Relaxed structures: Fm-3m LaSe(100) on I-4 BPO4(100)

3 cells of LaSe(100) on 2 of BPO4(100), with [011] along [010]; the film is strained by +3.0% and +0.2% in the plane and −0.4% along its normal. The learned potential PET-MAD placed the film on the substrate, for up to three pairs of terminations. DFT then relaxed up to 6 Å on each side of the interface, with the rest of the substrate held and the rest of the film rigid, and the same atoms of each slab alone.

The interface (18 B, 12 La, 72 O, 18 P and 12 Se atoms), relaxed in r2SCAN+rVV10:
132
Lattice="4.3084 0 0 0 13.2969 0 0 0 44.8" pbc="T T F"
O 2.772 2.576 6.726
O 2.772 9.225 6.726
O 0.926 0.884 7.33
O 0.926 7.532 7.33
P 2.16 1.774 7.76
P 2.16 8.423 7.76
B 0.087 0.277 8.219
B 0.087 6.925 8.219
O 3.114 0.647 8.421
O 3.114 7.295 8.421
O 0.59 5.855 8.948
O 0.59 12.504 8.948
O 1.556 2.471 9.027
O 1.556 9.119 9.027
O 3.186 4.144 9.437
O 3.186 10.792 9.437
B 2.149 3.299 10.032
B 2.149 9.948 10.032
P 4.288 4.974 10.074
P 4.288 11.622 10.074
O 1.113 4.141 10.659
O 1.113 10.789 10.659
O 2.775 2.506 11.106
O 2.775 9.154 11.106
O 3.686 5.829 11.19
O 3.686 12.477 11.19
O 1.037 0.816 11.605
O 1.037 7.464 11.605
B 4.308 0 12.233
P 2.155 1.666 12.223
B 4.308 6.649 12.233
P 2.155 8.314 12.223
O 3.267 0.819 12.85
O 3.267 7.467 12.85
O 1.535 2.505 13.344
O 0.619 5.829 13.272
O 1.535 9.154 13.344
O 0.619 12.478 13.272
O 3.196 4.143 13.766
O 3.196 10.792 13.766
B 2.154 3.324 14.385
P 0 4.986 14.385
B 2.154 9.973 14.385
P 0 11.635 14.385
O 1.113 4.143 15.004
O 1.113 10.792 15.004
O 2.773 2.505 15.426
O 2.773 9.154 15.426
O 3.689 5.829 15.498
O 3.689 12.478 15.498
O 1.042 0.819 15.92
O 1.042 7.467 15.92
B 0 0 16.539
P 2.154 1.662 16.539
B 0 6.648 16.539
P 2.154 8.311 16.539
O 3.267 0.819 17.158
O 3.267 7.467 17.158
O 0.619 5.829 17.581
O 0.619 12.478 17.581
O 1.535 2.505 17.652
O 1.535 9.154 17.652
O 3.196 4.143 18.074
O 3.196 10.792 18.074
B 2.154 3.324 18.693
P 0 4.986 18.693
B 2.154 9.973 18.693
P 0 11.635 18.693
O 1.113 4.143 19.313
O 1.113 10.792 19.313
O 2.773 2.505 19.735
O 2.773 9.154 19.735
O 3.689 5.829 19.806
O 3.689 12.478 19.806
O 1.042 0.819 20.228
O 1.042 7.467 20.228
P 2.153 1.657 20.847
B 4.307 6.651 20.832
P 2.15 8.326 20.855
B 0.003 13.293 20.871
O 3.268 0.826 21.469
O 3.268 7.465 21.474
O 0.636 5.815 21.865
O 0.606 12.513 21.943
O 1.522 2.512 21.951
O 1.527 9.185 21.954
O 3.257 4.052 22.394
O 3.159 10.878 22.421
P 0.067 4.906 22.947
B 2.183 3.232 23.029
B 2.126 10.049 22.995
P 4.279 11.709 23.1
O 1.193 4.148 23.62
O 1.078 10.787 23.649
O 2.719 2.393 24.039
O 2.755 9.182 24.017
O 3.752 5.783 24.092
O 3.715 12.49 24.258
O 1.283 7.214 24.507
B 4.303 6.848 24.745
O 0.704 1.117 24.792
P 2.215 8.335 25.157
P 1.99 1.8 25.279
B 4.227 0.036 25.486
O 3.487 7.533 25.603
O 2.899 0.695 25.889
O 1.735 2.884 26.291
O 1.577 8.98 26.313
La 1.729 12.676 27.848
La 1.736 3.754 28.48
Se 3.88 5.981 28.522
Se 3.867 10.501 28.592
Se 3.919 1.532 28.715
La 1.691 8.244 28.68
Se 1.715 12.636 31.443
Se 1.716 3.767 31.526
La 3.867 6.013 31.646
Se 1.711 8.227 31.612
La 3.866 10.452 31.648
La 3.873 1.518 31.684
Se 3.859 1.56 34.605
La 1.705 3.776 34.64
Se 3.859 5.992 34.605
La 1.705 8.209 34.64
Se 3.859 10.425 34.605
La 1.705 12.641 34.64
La 3.858 1.562 37.49
La 3.858 5.994 37.49
La 3.858 10.426 37.49
Se 1.706 3.776 37.769
Se 1.706 8.209 37.769
Se 1.706 12.641 37.769

The strained slab of Fm-3m LaSe(100) alone (12 La and 12 Se atoms), relaxed in r2SCAN+rVV10:
24
Lattice="4.3084 0 0 0 13.2969 0 0 0 22.4" pbc="T T F"
Se 3.832 1.321 6.535
Se 3.832 5.753 6.535
Se 3.832 10.185 6.534
La 1.677 3.538 6.84
La 1.678 7.969 6.84
La 1.678 12.4 6.841
La 3.832 1.316 9.685
Se 1.678 3.534 9.722
La 3.832 5.751 9.685
Se 1.678 7.967 9.722
La 3.832 10.184 9.684
Se 1.678 12.399 9.723
Se 3.832 1.314 12.686
La 1.678 3.531 12.721
Se 3.832 5.746 12.686
La 1.678 7.963 12.721
Se 3.832 10.179 12.686
La 1.678 12.395 12.721
La 3.831 1.316 15.571
La 3.831 5.748 15.571
La 3.831 10.18 15.571
Se 1.679 3.531 15.85
Se 1.679 7.963 15.85
Se 1.679 12.395 15.85
